Relaxed structures from a DFT study of randomly placed Zr vacancies in ZrN (Fm-3m); 12.0 per 100 lattice sites, or 24% of the Zr sites

They can include metastable forms, forms that only their symmetry keeps from distorting, and reference structures, such as a clean host or a free molecule. Many lattices were held, and may come from another functional. Learned potentials proposed many of the starting structures, and made any amorphous part.

A periodic cell (104 N and 79 Zr atoms), relaxed in PBEsol with the lattice free:
183
Lattice="6.8476 -9.1161 6.8601 -11.3538 -6.7617 0.0416 4.5939 -6.7797 -11.386" pbc="T T T"
N 0.044 -9.301 -11.135
N -4.467 -11.278 -9.307
Zr 2.067 -6.605 -9.271
Zr -4.382 -13.578 -9.168
N 0.05 -11.455 -9.213
N 2.215 -9.12 -9.159
Zr -0.116 -13.62 -9.081
N -2.24 -9.061 -9.112
N 4.647 -6.791 -9.145
Zr -2.21 -11.267 -9.038
Zr 4.661 -9.083 -9.007
N -4.587 -15.644 -8.853
N -2.264 -13.446 -8.943
Zr 2.241 -11.277 -8.887
Zr 0.096 -9.051 -8.932
N 2.355 -6.596 -7.141
N -2.273 -15.654 -7.043
N 4.494 -13.568 -6.981
N -2.194 -11.22 -7.035
Zr 4.432 -6.74 -6.866
Zr 2.231 -4.524 -6.91
N 2.415 -15.848 -6.818
N -0.066 -13.754 -6.823
Zr 2.294 -13.579 -6.809
N 2.465 -11.53 -6.844
N -6.935 -11.301 -6.794
N -4.551 -9.04 -6.824
N 4.673 -9.008 -6.803
N 0.247 -18.103 -6.744
Zr -0.316 -15.931 -6.749
N -4.482 -13.553 -6.741
Zr -2.284 -13.234 -6.709
Zr 4.716 -11.4 -6.734
N 6.758 -11.158 -6.688
Zr -2.274 -9.054 -6.693
N -0.111 -8.945 -6.691
Zr -0.06 -6.77 -6.724
Zr -4.324 -15.879 -6.606
Zr 4.917 -15.673 -6.59
Zr 8.193 -12.289 -5.8
N -6.816 -9.025 -4.814
N 2.071 -13.62 -4.738
N 4.425 -11.126 -4.679
Zr 0.17 -9.25 -4.684
Zr -4.524 -9.059 -4.654
Zr 4.38 -8.991 -4.677
Zr 2.582 -20.427 -4.622
N 2.452 -18.098 -4.552
Zr 4.852 -18.044 -4.566
N -1.939 -17.939 -4.572
N 9.315 -16.095 -4.556
Zr -0.07 -13.558 -4.597
Zr -4.518 -13.357 -4.631
Zr -6.903 -11.222 -4.57
N 4.567 -6.711 -4.638
N 0.24 -20.357 -4.511
Zr 0.069 -18.051 -4.506
N 4.545 -15.919 -4.538
N 0.197 -15.82 -4.506
Zr 2.431 -15.705 -4.481
N -4.784 -15.53 -4.463
N -2.348 -13.432 -4.53
N -2.329 -9.108 -4.519
N 0.084 -6.778 -4.484
Zr -0.003 -4.587 -4.477
N 2.251 -4.312 -4.501
Zr 2.376 -11.532 -4.371
N 0.206 -11.376 -4.31
N 2.261 -9.315 -4.342
N -4.753 -6.9 -4.319
N -4.805 -11.196 -4.249
N 7.458 -12.941 -4.071
Zr 5.646 -12.313 -3.405
Zr -2.643 -18.525 -2.738
N -6.884 -6.846 -2.559
N -0.239 -13.625 -2.454
N -9.105 -8.966 -2.495
Zr 0.166 -20.403 -2.363
N 2.308 -15.976 -2.407
Zr -4.593 -15.822 -2.434
Zr -2.338 -13.552 -2.378
N -6.889 -11.413 -2.382
Zr -2.223 -9.085 -2.443
Zr 0.093 -6.841 -2.426
N 0.205 -18.143 -2.292
Zr 2.341 -9.152 -2.252
N 4.533 -8.921 -2.267
Zr 4.398 -6.734 -2.343
Zr 2.455 -18.067 -2.153
Zr 4.678 -15.518 -2.165
N 9.392 -13.651 -2.167
N 4.737 -13.556 -2.229
N -4.608 -13.474 -2.217
Zr 0.06 -11.507 -2.207
N 2.149 -11.282 -2.216
Zr -4.771 -11.192 -2.177
N -4.352 -9.095 -2.175
N 0.045 -9.116 -2.241
Zr -4.893 -6.925 -2.214
N -4.335 -4.907 -2.158
N 0.057 -4.714 -2.242
Zr -2.298 -4.597 -2.233
Zr 2.359 -4.195 -2.174
N 6.917 -16.088 -2.093
N -2.416 -15.702 -2.149
Zr 0.226 -15.673 -2.149
N 6.786 -11.118 -2.135
N 2.305 -6.9 -2.126
N -2.222 -11.328 -2.022
N -2.077 -6.924 -2.043
N 4.812 -16.077 -0.205
N 2.078 -4.624 -0.165
Zr 0.086 -18.153 -0.068
N -0.237 -16.057 -0.097
Zr -2.332 -15.889 -0.102
Zr 2.522 -11.767 -0.116
Zr 6.581 -11.625 -0.082
Zr -4.714 -4.623 -0.09
Zr -2.412 -2.305 -0.051
Zr 0.029 -0.188 -0.093
N -2.354 -18.139 -0.034
N 2.314 -9.092 0.01
Zr 4.562 -9.142 -0.027
N 4.536 -6.924 0.026
Zr -2.215 -6.849 0.047
N -9.186 -6.639 0.014
Zr 2.349 -6.63 0.022
N -2.243 -4.597 0.024
Zr 0.075 -4.378 0.013
N -4.613 -15.807 0.067
N -2.454 -13.605 0.094
Zr -4.633 -13.513 0.106
Zr -2.144 -11.438 0.086
N -4.354 -11.345 0.124
N 0.051 -11.242 0.073
Zr -4.693 -9.107 0.128
Zr 0.127 -9.137 0.061
N -4.387 -6.88 0.106
N 0.057 -6.813 0.112
N -6.775 -4.3 0.073
N 2.37 -13.657 0.241
N 4.572 -11.212 0.248
N -2.108 -9.093 0.163
N -0.186 -2.304 0.245
N 6.979 -13.662 0.289
N -6.603 -9.017 0.304
N 6.813 -11.318 2.133
N 2.313 -6.975 2.129
Zr 0.063 -15.842 2.193
Zr 2.499 -13.883 2.157
N 2.353 -11.461 2.152
Zr -7.143 -9.445 2.152
Zr -2.331 -18.083 2.308
N -2.289 -15.84 2.335
N 0.036 -13.633 2.32
Zr 2.335 -9.169 2.339
N 0.1 -9.04 2.308
N -2.321 -6.851 2.326
Zr 0.236 -6.721 2.345
N -0.139 -4.526 2.306
N -4.555 -13.616 2.356
Zr -2.108 -13.639 2.414
N -6.589 -11.426 2.431
Zr -4.559 -11.36 2.402
N -2.125 -11.365 2.382
N -4.471 -9.123 2.384
Zr -2.169 -9.096 2.387
N 4.564 -9.103 2.371
Zr 4.416 -6.671 2.4
Zr -4.566 -15.872 2.508
Zr 0.252 -11.56 2.479
Zr 4.571 -11.414 2.492
N 4.654 -13.48 2.576
N 2.327 -9.024 4.383
N 4.664 -6.97 4.465
N -4.53 -15.764 4.636
N -2.35 -13.563 4.574
N -0.02 -11.078 4.594
Zr -4.569 -13.555 4.734
N 4.501 -11.403 4.664
Zr -2.107 -11.309 4.651
Zr -1.973 -16.117 4.772
Zr 4.34 -9.094 4.765

A periodic cell (104 N and 79 Zr atoms), relaxed in PBEsol with the lattice free:
183
Lattice="-11.4055 -0.0111 -6.7704 -4.5334 9.1604 8.9938 4.5792 9.23 -9.0406" pbc="T T T"
N -6.867 9.305 -13.213
Zr -8.999 6.944 -11.378
N -8.979 4.831 -11.325
Zr -4.456 6.955 -11.272
N -0.014 9.231 -11.258
N -4.493 8.987 -11.173
Zr -6.516 9.236 -11.225
N -6.956 11.463 -11.224
N -9.108 13.727 -11.155
N -6.751 6.923 -11.105
Zr -2.496 9.438 -10.98
N -4.637 6.653 -9.159
N -6.99 4.543 -9.089
Zr -9.129 4.59 -9.092
N -9.116 6.908 -9.062
N -6.874 13.766 -9.098
Zr -9.102 9.116 -9.033
N 2.26 9.162 -9.02
N -2.104 9.321 -8.993
N -9.131 11.369 -8.998
Zr -6.83 11.551 -9.021
Zr -6.607 6.861 -8.942
N -6.989 9.126 -8.948
Zr -0.053 9.359 -8.903
Zr -9.073 13.948 -8.93
N -4.85 11.749 -8.815
Zr -3.393 5.692 -7.901
N -9.095 4.675 -6.954
N -11.24 6.891 -6.972
Zr -2.051 13.549 -6.999
N -4.679 4.391 -6.937
N -2.221 7.029 -6.854
Zr -2.541 9.067 -6.906
Zr 2.599 9.118 -6.861
Zr -9.152 2.307 -6.773
N -6.782 2.334 -6.825
N -11.311 2.502 -6.753
Zr -0.194 6.849 -6.818
N 2.23 6.886 -6.772
N -0.026 8.994 -6.782
N -9.24 9.108 -6.791
N -4.583 9.426 -6.761
N 2.514 11.235 -6.758
N -6.904 11.264 -6.776
Zr -9.127 11.436 -6.79
Zr -4.544 11.49 -6.812
N -9.265 13.499 -6.803
N -4.34 13.894 -6.751
Zr -6.726 4.553 -6.75
Zr -9.154 6.78 -6.688
N -6.916 6.83 -6.749
Zr -6.547 9.089 -6.72
N -2.457 11.508 -6.63
Zr -11.52 4.733 -6.393
N -9.034 2.237 -4.751
Zr -0.023 9.2 -4.716
N -11.425 9.347 -4.676
Zr 2.265 11.565 -4.741
Zr -9.074 13.89 -4.699
N -4.506 2.115 -4.595
N -6.822 4.541 -4.554
Zr -0.12 4.615 -4.577
N 0.179 6.922 -4.566
N -7.063 9.334 -4.613
N -2.078 9.404 -4.561
Zr -6.802 11.544 -4.613
Zr -2.255 11.524 -4.559
N -2.195 13.813 -4.647
Zr -6.907 16.132 -4.639
N -4.443 16.071 -4.555
Zr -11.114 2.142 -4.489
Zr -7.002 2.352 -4.489
Zr -2.365 2.443 -4.512
Zr -6.796 6.698 -4.544
N -8.976 7.066 -4.524
Zr -9.206 9.145 -4.488
N 2.267 9.207 -4.517
N -9.095 11.45 -4.538
N -4.548 11.728 -4.481
N -11.35 13.616 -4.52
N -6.759 13.79 -4.493
Zr 0.046 13.835 -4.531
Zr -4.542 13.852 -4.529
N -11.404 4.25 -4.429
Zr -11.429 11.446 -4.409
N 0.037 11.491 -4.437
N -8.85 15.843 -4.42
N -2.077 4.418 -4.334
N -5.196 7.623 -3.806
Zr -6.567 9.038 -2.553
Zr -2.367 9.065 -2.494
N -9.052 13.692 -2.456
N -6.684 2.344 -2.414
Zr -11.284 4.488 -2.425
N 0.036 4.645 -2.369
Zr -13.507 6.789 -2.413
Zr -9.235 6.813 -2.406
N -6.768 11.506 -2.442
N -6.783 16.117 -2.431
N -2.284 6.886 -2.321
Zr -0.132 6.867 -2.344
N -0.058 9.117 -2.306
N -8.866 9.177 -2.295
N -2.27 11.341 -2.282
Zr -4.529 11.536 -2.252
Zr -0.012 11.495 -2.272
N -11.135 11.681 -2.287
N 0.239 13.536 -2.302
Zr -11.247 13.825 -2.272
N -4.675 13.839 -2.262
N -2.442 16.337 -2.322
N -2.245 2.285 -2.238
Zr 0.023 2.381 -2.216
Zr -6.906 4.5 -2.232
N -4.566 4.591 -2.213
Zr -2.35 4.695 -2.206
Zr -4.458 6.745 -2.165
N -6.966 6.756 -2.212
Zr -8.991 11.487 -2.194
Zr -4.564 2.46 -2.135
N -9.134 4.747 -2.105
N -11.349 6.61 -2.149
N -4.489 9.4 -2.059
Zr -6.881 13.809 -2.146
Zr -4.601 16.14 -2.146
N -0.169 15.808 -0.278
N -4.299 2.122 -0.16
N -13.476 6.831 -0.157
Zr -11.491 11.341 -0.237
N -2.037 4.425 -0.149
Zr -6.78 6.817 -0.058
Zr -9.042 9.14 -0.126
N -9.316 11.211 -0.098
N -0.003 11.375 -0.052
Zr -2.214 11.559 -0.057
N -6.643 13.802 -0.119
Zr -0.012 13.901 -0.139
N -4.408 16.009 -0.051
Zr -2.09 16.053 -0.101
Zr -9.171 4.502 0.024
N -7.039 4.711 -0.048
Zr -11.387 6.868 0.05
N -9.151 6.91 -0.002
N -4.704 7.103 -0.017
N -6.844 9.033 -0.008
Zr -0.14 8.988 0.015
N -11.395 9.115 0.033
Zr -4.475 9.196 0.008
N -2.28 9.34 0.007
N -13.712 11.543 -0.024
N -4.39 11.564 -0.015
Zr -4.595 13.808 -0.027
Zr -13.833 8.917 0.063
N -2.218 13.774 0.107
Zr -2.311 2.449 0.227
N -13.447 9.411 1.978
Zr -4.347 6.644 2.06
Zr -8.953 11.573 2.056
N -6.779 6.886 2.201
N -11.119 7.083 2.229
Zr -6.807 9.146 2.179
N -8.97 9.155 2.205
N -4.517 9.303 2.235
Zr -4.611 11.547 2.223
N -2.212 11.533 2.151
N -4.376 13.738 2.239
Zr -9.048 6.796 2.255
N -2.368 7.134 2.343
Zr -11.476 9.191 2.252
Zr -2.143 13.82 2.271
N -4.643 4.684 2.42
Zr -2.175 9.159 2.374
N -6.782 11.275 2.358
N -4.571 6.817 4.346
N -11.204 9.156 4.432
N -4.663 11.494 4.434
N -2.442 8.93 4.513
N -6.775 9.059 4.497
Zr -4.503 9.188 4.492
Zr -9.124 9.219 4.568
Zr -6.71 6.814 4.661
N -4.553 9.424 6.573
Zr -6.681 9.189 6.902

A periodic cell (104 N and 79 Zr atoms), relaxed in PBEsol with the lattice free:
183
Lattice="-0.0181 -9.1062 9.0408 -4.5914 9.1073 9.051 -13.6875 -2.2697 -2.2262" pbc="T T T"
N -9.351 -1.972 -0.227
N -13.723 -2.284 0.031
Zr -11.286 -2.227 -0.017
N -2.331 -0.118 0.131
N -11.439 0.009 0.113
N -9.067 0.03 2
Zr -7.197 -4.396 2.051
N -13.742 -4.549 2.249
N -11.543 -2.302 2.234
Zr -4.693 -2.318 2.23
N -4.533 -0.188 2.197
N -13.774 -0.086 2.245
Zr -7.023 0.055 2.21
N -11.584 2.13 2.244
Zr -11.184 -4.529 2.253
N -2.268 -2.28 2.287
Zr -13.647 -2.226 2.292
Zr -2.434 0.037 2.256
Zr -11.112 0.079 2.296
N -2.163 2.171 2.266
N -6.723 -2.237 2.437
N -6.827 2.307 2.358
N -9.193 -4.497 2.48
N -6.889 -4.475 4.35
N -6.71 0.065 4.338
N -13.632 -6.771 4.428
N -11.516 -0.006 4.369
N -13.746 2.238 4.423
Zr -6.888 -6.719 4.457
N -2.294 -4.573 4.455
N -11.402 -4.542 4.479
N -13.666 -2.269 4.488
N -4.582 -2.253 4.522
Zr -2.347 -2.333 4.534
Zr -11.194 -2.13 4.526
N -2.325 -0.029 4.514
Zr -6.98 2.15 4.481
N -11.444 4.38 4.5
N -6.88 4.526 4.544
N -9.158 -6.811 4.642
Zr -9.06 -4.514 4.577
Zr -6.955 -2.183 4.593
N -15.794 0.027 4.567
Zr -11.301 2.228 4.619
N -4.563 2.244 4.622
Zr -2.363 2.237 4.565
Zr -15.921 2.279 4.575
N -2.368 4.327 4.62
Zr -4.537 4.38 4.576
Zr -13.643 -8.967 4.724
Zr -11.34 -6.819 4.651
Zr -13.673 -4.58 4.68
Zr -4.677 -4.566 4.664
N -9.089 -2.364 4.733
Zr -13.619 0.084 4.72
Zr -4.643 0.091 4.707
N -9.177 2.471 4.725
N -15.937 4.54 4.692
N -11.391 -2.379 6.549
N -4.316 -4.296 6.603
N -13.667 4.753 6.555
N -8.964 -9.086 6.711
Zr -6.846 -9.039 6.741
N -11.296 -6.657 6.746
N -13.579 -4.382 6.75
N -2.141 -2.242 6.658
N -13.92 -9.363 6.807
N -6.959 -6.901 6.755
Zr -9.084 -6.7 6.828
N -2.093 -6.563 6.807
N -6.839 -2.258 6.811
Zr -9.127 -2.137 6.849
N -4.354 -0.174 6.792
N -13.846 -0.146 6.794
Zr -9.184 1.948 6.825
N -16.124 2.289 6.844
N -11.285 2.427 6.769
N -7.066 2.394 6.821
Zr -15.716 4.518 6.85
Zr -11.572 4.549 6.839
Zr -6.875 4.465 6.769
N -9.172 4.61 6.842
N -4.556 4.712 6.828
N -6.766 6.676 6.824
N -11.455 6.794 6.828
Zr -9.347 6.795 6.796
Zr -11.447 -4.495 6.935
N -9.275 -4.518 6.851
Zr -13.558 -2.241 6.869
Zr -2.29 -0.02 6.897
N -16.078 6.626 6.857
Zr -4.747 -2.28 6.95
Zr -15.929 0.013 6.955
Zr -2.342 -4.436 7.108
N -9.268 -0.064 7.17
Zr -6.52 -6.62 8.84
Zr -13.711 -9.061 8.926
N -4.569 -7.124 8.904
Zr -2.493 -6.907 8.899
N -9.292 -6.783 8.896
N -13.749 -2.334 8.856
N -8.966 -2.319 8.946
N -2.405 0.223 8.917
Zr -6.8 2.106 8.916
Zr -6.863 6.874 8.931
Zr -4.675 -9.129 9.002
Zr -9.127 -9.038 8.994
N -6.847 -8.816 9.033
Zr -11.459 -6.861 8.966
N -13.615 2.005 8.985
Zr -11.639 2.211 9.003
N -11.301 4.379 9.004
Zr -9.222 4.503 9.001
N -6.85 4.482 9.04
N -13.762 -6.946 9.139
N -2.454 -4.88 9.081
N -11.421 -4.716 9.07
Zr -14.017 -4.341 9.126
Zr -6.856 -2.346 9.125
N -4.753 -2.051 9.065
Zr -4.482 0.072 9.138
N -15.728 0.233 9.093
N -9.134 2.235 9.074
Zr -15.558 2.309 9.103
N -4.658 2.291 9.051
Zr -4.584 4.393 9.055
N -16.087 4.571 9.084
N -8.983 6.722 9.074
N -4.638 6.806 9.074
Zr -9.149 -4.509 9.182
Zr -13.564 -0.209 9.165
Zr -9.349 -0.233 9.18
N -6.886 0.014 9.238
N -7.04 -4.531 9.285
N -11.442 0.12 9.418
Zr -2.434 -4.615 11.103
Zr -11.421 -4.306 11.234
N -2.304 -2.58 11.247
Zr -15.876 -0.038 11.204
Zr -13.717 -6.79 11.286
N -13.574 -4.703 11.275
Zr -6.798 -4.691 11.347
N -9.183 -4.522 11.348
Zr -4.369 -2.233 11.296
Zr -6.892 -0.005 11.334
Zr -9.273 2.241 11.278
N -16.134 2.341 11.252
N -7.049 2.29 11.336
N -11.346 2.55 11.344
Zr -6.884 4.388 11.281
N -9.107 4.583 11.252
N -4.728 4.699 11.293
Zr -4.587 6.805 11.289
N -6.713 -2.269 11.372
N -13.73 -0.123 11.38
N -4.75 -0.11 11.354
N -11.417 -2.388 11.47
N -16.252 -2.016 11.51
Zr -11.482 -0.472 11.488
N -9.196 0.112 11.456
N -4.584 -4.366 11.57
Zr -9.259 -4.467 13.43
Zr -13.689 -4.297 13.384
Zr -15.988 -2.182 13.533
Zr -6.899 -2.227 13.54
Zr -13.741 0.033 13.52
N -15.969 0.088 13.472
N -6.946 0.052 13.52
Zr -4.555 0.106 13.485
N -9.189 2.307 13.51
Zr -4.567 4.467 13.484
N -4.708 -2.151 13.637
N -11.447 0.166 13.588
N -13.92 -2.202 13.694
Zr -9.168 -0.01 13.678
N -8.966 -2.223 13.787
Zr -6.959 2.274 13.787
N -4.687 2.317 13.757
Zr -4.573 -2.227 15.719
Zr -18.248 -2.299 15.802
N -9.363 -0.226 15.849
Zr -13.594 -2.186 15.85
N -4.489 0.007 15.891
